Relaxed structures from a DFT study of Mo on Co's site at the basal ⟨a⟩ edge dislocation in Co (P63/mmc)

They can include metastable forms and reference structures, such as a clean host or a free molecule. Learned potentials proposed many of the starting structures, and made any amorphous part.

The defect in the perfect supercell (Co255Mo, net moment 417.8 μB), relaxed in RPBE with the first 22 atoms held:
256
Lattice="20.1267 0 0 10.0633 16.312 0 0 0 8.7151" pbc="T T T"
Co 8.805 6.117 0.726
Co 11.321 6.117 0.726
Co 18.869 10.195 0.726
Co 21.385 10.195 0.726
Co 10.063 0 1.453
Co 10.063 4.078 1.453
Co 20.127 12.234 1.453
Co 10.063 2.039 2.905
Co 10.063 6.117 2.905
Co 20.127 10.195 2.905
Co 20.126 14.273 2.905
Co 8.805 6.117 5.084
Co 11.321 6.117 5.084
Co 18.869 10.195 5.084
Co 21.385 10.195 5.084
Co 10.063 0 5.81
Co 10.063 4.078 5.81
Co 20.127 12.234 5.81
Co 10.063 2.039 7.263
Co 10.063 6.117 7.263
Co 20.127 10.195 7.263
Co 20.126 14.273 7.263
Co 3.786 2.043 0.728
Co 6.296 2.041 0.726
Co 8.808 2.04 0.726
Co 11.32 2.04 0.726
Co 13.832 2.041 0.726
Co 16.343 2.042 0.728
Co 1.286 2.068 0.717
Co 18.843 2.065 0.716
Co 3.775 6.119 0.727
Co 6.291 6.118 0.727
Co 13.836 6.118 0.727
Co 16.352 6.119 0.727
Co 18.869 6.116 0.728
Co 21.385 6.116 0.728
Co 6.289 10.193 0.727
Co 8.806 10.196 0.729
Co 11.322 10.195 0.729
Co 13.839 10.193 0.727
Co 16.354 10.194 0.727
Co 23.9 10.194 0.727
Co 11.348 14.246 0.715
Co 28.906 14.247 0.717
Co 13.85 14.27 0.727
Co 16.36 14.271 0.726
Co 18.871 14.272 0.726
Co 21.384 14.272 0.726
Co 23.896 14.271 0.726
Co 26.406 14.27 0.728
Mo 0.001 0 1.457
Co 2.563 -0.001 1.452
Co 5.05 0 1.451
Co 7.555 0 1.452
Co 12.57 0 1.452
Co 15.076 0 1.451
Co 17.565 0 1.451
Co 2.521 4.086 1.457
Co 5.034 4.08 1.452
Co 7.548 4.079 1.452
Co 12.576 4.079 1.452
Co 15.09 4.08 1.452
Co 17.604 4.086 1.457
Co 20.125 4.069 1.454
Co 5.03 8.156 1.452
Co 7.546 8.156 1.452
Co 10.062 8.155 1.452
Co 12.577 8.155 1.452
Co 15.094 8.156 1.453
Co 17.61 8.156 1.452
Co 20.125 8.156 1.452
Co 22.641 8.156 1.452
Co 10.062 12.242 1.454
Co 12.585 12.225 1.457
Co 15.098 12.231 1.452
Co 17.612 12.233 1.452
Co 22.64 12.233 1.452
Co 25.154 12.231 1.452
Co 27.667 12.225 1.457
Co 2.509 2.03 2.903
Co 5.034 2.04 2.905
Co 7.549 2.039 2.905
Co 12.578 2.039 2.905
Co 15.094 2.04 2.905
Co 17.62 2.029 2.903
Co 20.127 2.065 2.939
Co 5.032 6.117 2.906
Co 7.548 6.117 2.906
Co 12.579 6.117 2.906
Co 15.096 6.116 2.906
Co 17.611 6.119 2.907
Co 20.127 6.117 2.907
Co 22.643 6.119 2.907
Co 7.547 10.193 2.908
Co 10.064 10.196 2.907
Co 12.58 10.193 2.907
Co 15.095 10.196 2.906
Co 17.611 10.195 2.906
Co 22.643 10.195 2.906
Co 25.159 10.196 2.906
Co 10.064 14.247 2.939
Co 12.572 14.283 2.903
Co 15.098 14.271 2.905
Co 17.613 14.273 2.905
Co 22.642 14.273 2.905
Co 25.157 14.272 2.905
Co 27.683 14.282 2.903
Co 3.786 0 3.632
Co 6.295 0 3.631
Co 8.806 0 3.632
Co 11.319 0 3.632
Co 13.829 0 3.631
Co 16.34 0 3.631
Co 3.774 4.074 3.631
Co 6.29 4.078 3.631
Co 8.804 4.078 3.631
Co 11.319 4.078 3.631
Co 13.835 4.078 3.631
Co 16.35 4.074 3.631
Co 18.861 4.085 3.635
Co 21.389 4.085 3.635
Co 6.288 8.155 3.631
Co 8.804 8.155 3.631
Co 11.319 8.155 3.631
Co 13.836 8.154 3.631
Co 16.351 8.157 3.631
Co 18.868 8.156 3.631
Co 21.383 8.156 3.631
Co 23.899 8.157 3.631
Co 8.798 12.226 3.635
Co 11.326 12.225 3.635
Co 13.838 12.237 3.631
Co 16.353 12.233 3.631
Co 18.868 12.233 3.631
Co 21.383 12.234 3.631
Co 23.898 12.234 3.63
Co 26.413 12.237 3.631
Co 18.847 -0.002 3.669
Co 11.343 16.31 3.671
Co 1.263 2.042 5.098
Co 3.777 2.04 5.082
Co 6.293 2.039 5.083
Co 8.807 2.04 5.084
Co 11.321 2.04 5.083
Co 13.835 2.039 5.083
Co 16.351 2.04 5.082
Co 18.866 2.041 5.098
Co 3.775 6.118 5.084
Co 6.29 6.117 5.084
Co 13.837 6.117 5.084
Co 16.352 6.117 5.084
Co 18.869 6.118 5.087
Co 21.384 6.118 5.087
Co 6.289 10.194 5.084
Co 8.807 10.194 5.088
Co 11.321 10.194 5.088
Co 13.838 10.194 5.084
Co 16.354 10.195 5.085
Co 23.9 10.195 5.084
Co 8.803 14.27 5.098
Co 11.326 14.27 5.098
Co 13.841 14.272 5.082
Co 16.357 14.273 5.083
Co 18.871 14.272 5.084
Co 21.384 14.273 5.083
Co 23.899 14.273 5.083
Co 26.414 14.271 5.082
Co 0 0 5.816
Co 2.532 0 5.814
Co 5.04 0 5.809
Co 7.551 0 5.809
Co 12.574 0 5.809
Co 15.085 -0.001 5.809
Co 17.593 -0.001 5.813
Co 2.518 4.082 5.81
Co 5.032 4.079 5.809
Co 7.547 4.078 5.81
Co 12.577 4.078 5.809
Co 15.092 4.078 5.809
Co 17.606 4.081 5.811
Co 20.125 4.075 5.81
Co 5.03 8.156 5.809
Co 7.546 8.156 5.81
Co 10.062 8.154 5.81
Co 12.578 8.155 5.81
Co 15.094 8.156 5.809
Co 17.609 8.156 5.809
Co 20.125 8.158 5.81
Co 22.641 8.156 5.809
Co 10.062 12.236 5.81
Co 12.582 12.23 5.811
Co 15.096 12.233 5.809
Co 17.611 12.233 5.809
Co 22.641 12.233 5.809
Co 25.156 12.233 5.809
Co 27.67 12.23 5.811
Co 2.526 2.043 7.262
Co 5.038 2.041 7.262
Co 7.551 2.04 7.262
Co 12.577 2.04 7.262
Co 15.091 2.041 7.262
Co 17.602 2.042 7.262
Co 20.128 2.032 7.281
Co 5.033 6.118 7.262
Co 7.548 6.117 7.263
Co 12.579 6.117 7.263
Co 15.094 6.117 7.262
Co 17.609 6.12 7.264
Co 20.127 6.12 7.265
Co 22.645 6.12 7.264
Co 7.546 10.192 7.265
Co 10.064 10.192 7.265
Co 12.582 10.192 7.265
Co 15.097 10.194 7.263
Co 17.612 10.195 7.263
Co 22.642 10.195 7.263
Co 25.158 10.194 7.262
Co 10.065 14.28 7.281
Co 12.59 14.27 7.262
Co 15.101 14.271 7.262
Co 17.614 14.272 7.262
Co 22.64 14.272 7.262
Co 25.154 14.271 7.262
Co 27.666 14.269 7.263
Co 1.285 0 7.959
Co 3.789 0 7.988
Co 6.297 0 7.987
Co 8.807 0 7.988
Co 11.318 0 7.988
Co 13.828 0 7.987
Co 16.337 0 7.988
Co 18.841 -0.001 7.959
Co 3.774 4.08 7.99
Co 6.29 4.079 7.988
Co 8.805 4.079 7.988
Co 11.319 4.078 7.988
Co 13.834 4.079 7.988
Co 16.35 4.08 7.99
Co 18.867 4.087 7.983
Co 21.384 4.087 7.983
Co 6.287 8.154 7.989
Co 8.804 8.155 7.989
Co 11.32 8.155 7.989
Co 13.836 8.154 7.989
Co 16.351 8.157 7.989
Co 18.867 8.156 7.989
Co 21.383 8.156 7.989
Co 23.899 8.157 7.989
Co 8.804 12.224 7.983
Co 11.32 12.224 7.984
Co 13.837 12.231 7.99
Co 16.353 12.232 7.988
Co 18.868 12.233 7.988
Co 21.383 12.233 7.988
Co 23.898 12.233 7.988
Co 26.414 12.232 7.99
